Relaxed structures from a DFT study of a vacancy of Si next to interstitial H in SiO2 (P3221)

They can include metastable forms, forms that only their symmetry keeps from distorting, and reference structures, such as a clean host or a free molecule. Many lattices were held, and may come from another functional. Learned potentials proposed many of the starting structures, and made any amorphous part.

A supercell with the defect (1 H, 96 O and 47 Si atoms, charge +1, net moment 2 μB), relaxed in HSE06:
144
Lattice="-12.2981 4.2602 0 -2.4596 -12.7805 0 7.3788 4.2602 10.8321" pbc="T T T"
Si -13.382 -6.196 0.017
Si -8.389 2.125 0.02
Si -8.618 -6.145 0.085
O -2.264 -6.573 0.262
O -4.429 -1.942 0.543
O -11.922 2.814 0.467
O -4.574 -10.186 0.583
O -9.539 -2.049 0.645
O -7.128 -5.923 0.655
O -6.967 2.318 0.725
O -4.747 -6.99 0.936
O -12.133 -5.54 0.863
O -12.069 -2.596 1.104
O -9.522 1.864 1.138
O -2.139 -10.887 1.157
O -6.976 -2.35 1.176
O -4.475 1.716 1.206
O -9.645 -6.266 1.327
O -1.867 -2.54 1.364
Si -1.285 -6.55 1.538
Si -6.081 -6.531 1.717
Si -10.944 2.323 1.671
Si -3.593 -10.641 1.778
Si -3.534 -2.253 1.816
Si -8.442 -2.106 1.813
Si -5.92 1.919 1.877
Si -11.044 -5.885 2.055
O -1.359 -5.06 2.189
O 0.545 -3.206 2.289
O -1.655 0.757 2.426
O -6.723 -7.785 2.475
O -3.85 -3.669 2.476
Si -0.987 -3.572 2.545
O -1.706 -7.634 2.631
O -8.533 -0.734 2.647
O -6.32 0.561 2.636
O -10.78 3.492 2.734
O -11.496 -7.253 2.79
O -5.752 -5.407 2.82
O -3.485 -1.047 2.844
O -3.538 -9.513 2.927
O -8.723 -3.279 2.863
O -5.926 3.077 2.983
O -10.829 -4.691 3.194
Si -4.909 -4.279 3.559
Si -7.529 0.091 3.594
Si -2.573 0.089 3.559
Si -9.974 4.544 3.648
Si -7.494 -8.556 3.651
Si -2.652 -8.403 3.682
Si -9.567 -3.985 4.023
O -1.455 -3.114 3.992
O -5.823 -3.04 4.006
O 0.775 -5.43 4.151
O -8.359 1.311 4.222
O -3.549 1.118 4.287
O -3.642 -7.352 4.384
O 1.19 1.178 4.355
O -8.503 -7.675 4.522
O -8.704 -5.167 4.629
O -1.631 -0.609 4.662
O -3.948 3.647 4.685
O -1.702 -9.06 4.81
O -4.127 -4.847 4.843
O 1.435 -4.652 4.798
O -6.922 -0.804 4.788
O -9.12 3.747 4.76
Si -1.314 -2.072 5.247
Si -6.182 -2.14 5.291
O -9.678 -2.948 5.358
Si -3.604 2.269 5.419
Si -8.596 2.37 5.416
Si -8.458 -6.443 5.54
Si -3.591 -6.213 5.523
Si 1.248 2.336 5.466
O 0.17 -2.078 5.834
H 0.614 -7.077 6.043
O 2.755 2.533 6.012
O -2.085 -5.986 6.053
O -4.852 -1.753 6.107
O -2.166 2.502 6.098
O -7.017 -6.201 6.203
O -7.189 -2.986 6.227
O -7.208 2.656 6.18
O -2.352 -2.508 6.386
O 2.633 -2.507 6.472
O -4.716 1.824 6.496
Si -8.702 -2.705 6.724
O 0.317 1.852 6.681
O -7.1 6.116 6.691
O -4.513 -6.662 6.768
O 0.356 -6.677 6.877
Si 1.153 -2.307 7.095
Si -3.746 -2.274 7.159
Si -6.146 2.026 7.217
Si 3.692 2.022 7.225
Si -1.183 -6.479 7.308
Si -1.178 1.974 7.251
Si -5.993 -6.542 7.385
O -8.559 -1.302 7.593
O -6.701 0.607 7.732
O 3.177 -8.077 7.815
O -4.194 -3.666 7.818
O -1.727 0.552 7.753
O 3.186 0.626 7.829
O -1.817 -7.863 7.855
O 0.622 -3.546 7.972
O -3.993 4.833 8.028
O 1.165 -1.02 8.07
O -3.581 -1.188 8.337
O -5.944 3.078 8.433
O 3.643 3.127 8.405
O -6 -5.396 8.533
O -1.197 -5.368 8.481
O -1.11 3.005 8.484
Si -7.696 -0.325 8.604
Si 2.242 -0.146 8.883
Si -2.644 -0.031 8.942
Si 2.183 -8.543 8.993
Si -0.098 4.128 9.042
Si -4.899 -4.343 9.098
Si -0.275 -4.218 9.138
Si -4.991 4.181 9.103
O 3.562 -3.64 9.421
O 1.396 -7.317 9.648
O -3.596 1.107 9.576
O -6.743 -1.031 9.724
O 3.191 -1.063 9.81
O 1.422 0.888 9.802
O -5.933 5.337 9.772
O -1.228 -3.158 9.911
O -1.027 5.098 9.907
O -3.794 -5.094 9.986
O 1.036 3.486 10
O -5.558 -3.259 10.064
O -1.66 -0.582 10.081
O 0.713 -4.86 10.243
O 5.494 3.545 10.207
O -4.103 3.576 10.299
Si 3.61 -2.449 10.514
Si 1.336 -6.218 10.826
Si -3.619 2.129 10.824
Si 1.427 2.149 10.789
Si 6.337 2.328 10.756
